Relaxed crystal structures

Ni2RhCu (P4/mmm), relaxed in r2SCAN:
{"group": "P4/mmm", "cell": {"a": 2.599, "c": 6.926}, "sites": [["Rh", "1a", 0, 0, 0], ["Cu", "1b", 0, 0, 0.5], ["Ni", "2h", 0.5, 0.5, 0.2579]]}

Ni2Pd3Pt (P4/mmm), relaxed in r2SCAN:
{"group": "P4/mmm", "cell": {"a": 2.731, "c": 10.996}, "sites": [["Pt", "1a", 0, 0, 0], ["Ni", "2h", 0.5, 0.5, 0.1601], ["Pd", "2g", 0, 0, 0.3161], ["Pd", "1d", 0.5, 0.5, 0.5]]}

Ni12Zn3Si (Im-3m), relaxed in r2SCAN:
{"group": "Im-3m", "cell": {"a": 7.031}, "sites": [["Si", "2a", 0, 0, 0], ["Zn", "6b", 0, 0.5, 0.5], ["Ni", "24h", 0, 0.2469, 0.2469]]}

Ni24Ru3OsZn4 (Pm-3m), relaxed in r2SCAN:
{"group": "Pm-3m", "cell": {"a": 7.124}, "sites": [["Os", "1a", 0, 0, 0], ["Ru", "3c", 0, 0.5, 0.5], ["Zn", "1b", 0.5, 0.5, 0.5], ["Zn", "3d", 0.5, 0, 0], ["Ni", "12i", 0, 0.2496, 0.2496], ["Ni", "12j", 0.5, 0.2501, 0.2501]]}

Ni24Ru3OsZn4 (Cmmm), relaxed in r2SCAN:
{"group": "Cmmm", "cell": {"a": 10.016, "b": 9.937, "c": 7.158}, "sites": [["Os", "2a", 0, 0, 0], ["Ru", "2b", 0.5, 0, 0], ["Ru", "4h", 0.2503, 0, 0.5], ["Zn", "4e", 0.25, 0.25, 0], ["Zn", "4j", 0, 0.2499, 0.5], ["Ni", "4g", 0.2497, 0, 0], ["Ni", "4i", 0, 0.2496, 0], ["Ni", "2d", 0, 0, 0.5], ["Ni", "2c", 0.5, 0, 0.5], ["Ni", "4f", 0.25, 0.25, 0.5], ["Ni", "16r", 0.125, 0.1233, 0.2495], ["Ni", "16r", 0.3751, 0.1235, 0.2498]]}

Ni24Ru3OsZn4 (Amm2), relaxed in r2SCAN:
{"group": "Amm2", "cell": {"a": 7.111, "b": 10.046, "c": 10.069}, "sites": [["Ni", "2a", 0, 0, 0], ["Ni", "2a", 0, 0, 0.2485], ["Ni", "2a", 0, 0, 0.496], ["Ni", "2b", 0.5, 0, 0.4976], ["Ni", "4d", 0, 0.2486, 0.2486], ["Ni", "4e", 0.5, 0.25, 0.2478], ["Ni", "8f", 0.2459, 0.124, 0.1264], ["Ni", "8f", 0.2458, 0.1247, 0.3722], ["Ni", "8f", 0.2481, 0.1251, 0.871], ["Ni", "8f", 0.2489, 0.1258, 0.6222], ["Ru", "2a", 0, 0, 0.7466], ["Ru", "4e", 0.5, 0.2484, 0.4977], ["Os", "2b", 0.5, 0, 0.9988], ["Zn", "2b", 0.5, 0, 0.2549], ["Zn", "2b", 0.5, 0, 0.7414], ["Zn", "4d", 0, 0.2493, 0.9985]]}

Ni24Ru3OsZn4 (P4/mmm), relaxed in r2SCAN:
{"group": "P4/mmm", "cell": {"a": 7.123, "c": 7.127}, "sites": [["Ni", "4j", 0.2511, 0.2511, 0], ["Ni", "4k", 0.25, 0.25, 0.5], ["Ni", "8s", 0.2506, 0, 0.2514], ["Ni", "8t", 0.2504, 0.5, 0.2503], ["Ru", "1a", 0, 0, 0], ["Ru", "2f", 0, 0.5, 0], ["Os", "1b", 0, 0, 0.5], ["Zn", "1c", 0.5, 0.5, 0], ["Zn", "1d", 0.5, 0.5, 0.5], ["Zn", "2e", 0, 0.5, 0.5]]}
